Relaxed structures: C2/m Ga2O3(100) on Pm-3m CsPbBr3(100)

2 cells of Ga2O3(100) on 1 of CsPbBr3(100), with [010] along [010]; the film is strained by +1.3% and −3.3% in the plane and +1.2% along its normal. The learned potential PET-MAD placed the film on the substrate, for up to three pairs of terminations. DFT then relaxed up to 6 Å on each side of the interface, with the rest of the substrate held and the rest of the film rigid, and the same atoms of each slab alone.

The strained slab of C2/m Ga2O3(100) alone (32 Ga and 48 O atoms), relaxed in r2SCAN+rVV10:
80
Lattice="5.8804 0 0 0 5.8804 0 0 0 35.84" pbc="T T F"
O 1.401 1.304 6.86
O 4.341 1.304 6.86
O 1.401 4.633 6.882
O 4.342 4.633 6.882
Ga 2.871 0.031 7.14
Ga 5.811 0.031 7.14
Ga 1.401 2.963 7.731
Ga 4.342 2.963 7.731
O 2.872 2.951 8.836
O 5.812 2.951 8.836
O 2.871 0.06 9.033
O 5.812 0.06 9.032
Ga 1.401 0.022 10.096
Ga 4.341 0.022 10.096
Ga 2.871 3.049 10.79
Ga 5.812 3.049 10.79
O 1.401 4.278 10.925
O 4.341 4.278 10.925
O 1.401 1.65 10.996
O 4.342 1.65 10.996
O 2.871 2.861 12.824
O 5.811 2.861 12.824
O 2.872 0.184 12.914
O 5.812 0.184 12.914
Ga 1.402 1.428 13.002
Ga 4.342 1.428 13.002
Ga 2.87 4.454 13.804
Ga 5.811 4.454 13.804
O 1.402 1.566 14.937
O 4.342 1.566 14.937
O 1.4 4.412 14.89
O 4.34 4.412 14.89
Ga 2.872 1.527 16.023
Ga 5.812 1.527 16.023
Ga 1.401 4.551 16.825
Ga 4.341 4.551 16.825
O 2.871 5.795 16.912
O 5.811 5.795 16.912
O 2.871 3.119 17.003
O 5.811 3.119 17.003
O 1.401 4.337 18.838
O 4.341 4.337 18.838
O 1.402 1.661 18.928
O 4.342 1.661 18.928
Ga 2.872 2.904 19.015
Ga 5.812 2.904 19.015
Ga 1.4 0.049 19.817
Ga 4.341 0.049 19.817
O 2.87 0.008 20.904
O 5.811 0.008 20.904
O 2.872 3.042 20.951
O 5.812 3.042 20.951
Ga 1.402 3.003 22.037
Ga 4.342 3.003 22.037
Ga 2.871 0.147 22.839
Ga 5.811 0.147 22.839
O 1.401 1.39 22.925
O 4.341 1.39 22.925
O 1.401 4.595 23.016
O 4.341 4.595 23.016
O 2.874 5.808 24.843
O 5.814 5.808 24.843
O 2.874 3.178 24.913
O 5.814 3.178 24.913
Ga 1.403 4.408 25.06
Ga 4.343 4.408 25.06
Ga 2.873 1.553 25.745
Ga 5.813 1.553 25.745
O 1.403 1.513 26.809
O 4.343 1.513 26.809
O 1.402 4.505 27.012
O 4.342 4.505 27.012
Ga 2.872 4.493 28.12
Ga 5.812 4.493 28.12
Ga 1.4 1.544 28.703
Ga 4.34 1.544 28.703
O 2.87 0.272 28.994
O 5.811 0.272 28.994
O 2.87 2.822 28.973
O 5.81 2.822 28.973

The interface (12 Br, 4 Cs, 32 Ga, 48 O and 4 Pb atoms), relaxed in r2SCAN+rVV10:
100
Lattice="5.8804 0 0 0 5.8804 0 0 0 60.48" pbc="T T F"
Pb 2.93 2.936 7.555
Br 5.873 2.933 7.921
Br 2.932 5.874 7.922
Br 2.932 2.935 10.384
Cs 5.879 5.877 10.403
Br 2.94 0 13.381
Br 0 2.94 13.381
Pb 2.94 2.94 13.381
Cs 0 0 16.321
Br 2.94 2.94 16.321
Br 2.94 0 19.261
Br 0 2.94 19.261
Pb 2.94 2.94 19.261
Cs 0 0 22.201
Br 2.94 2.94 22.201
Br 2.927 0.017 25.109
Br 5.876 2.965 25.128
Pb 2.936 2.958 25.171
Cs 0 0.051 27.911
Br 2.945 2.937 28.121
O 1.442 4.288 30.728
O 4.446 4.288 30.728
O 1.441 1.678 30.755
O 4.446 1.678 30.755
Ga 2.944 2.984 30.855
Ga 0.004 2.986 31.046
Ga 1.471 0.036 31.657
Ga 4.417 0.036 31.657
O 2.944 0.022 32.739
O 0.004 0.022 32.754
O 2.944 3.01 32.829
O 0.004 3.015 32.919
Ga 1.5 2.98 33.944
Ga 4.389 2.98 33.944
Ga 0.004 0.13 34.69
Ga 2.944 0.122 34.689
O 1.48 1.362 34.803
O 4.408 1.362 34.802
O 1.48 4.596 34.879
O 4.409 4.596 34.879
O 0.004 5.809 36.71
O 2.944 5.809 36.71
O 0.005 3.132 36.8
O 2.945 3.132 36.8
Ga 1.475 4.375 36.888
Ga 4.415 4.375 36.888
Ga 0.003 1.521 37.689
Ga 2.943 1.521 37.689
O 1.473 1.48 38.776
O 4.413 1.48 38.776
O 1.475 4.513 38.823
O 4.415 4.513 38.823
Ga 0.005 4.474 39.909
Ga 2.945 4.474 39.909
Ga 1.474 1.619 40.711
Ga 4.414 1.619 40.711
O 0.004 2.862 40.798
O 2.944 2.862 40.798
O 0.004 0.186 40.889
O 2.944 0.186 40.889
O 1.474 1.404 42.723
O 4.414 1.404 42.723
O 1.475 4.608 42.813
O 4.415 4.608 42.813
Ga 0.005 5.852 42.901
Ga 2.945 5.852 42.901
Ga 1.473 2.997 43.703
Ga 4.413 2.997 43.703
O 0.005 0.109 44.836
O 2.945 0.109 44.836
O 0.003 2.956 44.789
O 2.943 2.956 44.789
Ga 1.475 0.07 45.923
Ga 4.415 0.07 45.923
Ga 0.004 3.095 46.725
Ga 2.944 3.095 46.725
O 1.474 4.338 46.811
O 4.414 4.338 46.811
O 1.474 1.662 46.902
O 4.414 1.662 46.902
O 0.007 2.876 48.729
O 2.947 2.876 48.729
O 0.007 0.245 48.798
O 2.947 0.245 48.798
Ga 1.476 1.475 48.946
Ga 4.416 1.475 48.946
Ga 0.006 4.5 49.631
Ga 2.946 4.5 49.631
O 1.476 4.461 50.695
O 4.416 4.461 50.695
O 1.475 1.572 50.898
O 4.415 1.572 50.898
Ga 0.004 1.56 52.006
Ga 2.944 1.56 52.006
Ga 1.473 4.492 52.589
Ga 4.413 4.492 52.589
O 0.003 3.22 52.879
O 2.943 3.22 52.879
O 0.003 5.77 52.859
O 2.943 5.77 52.859
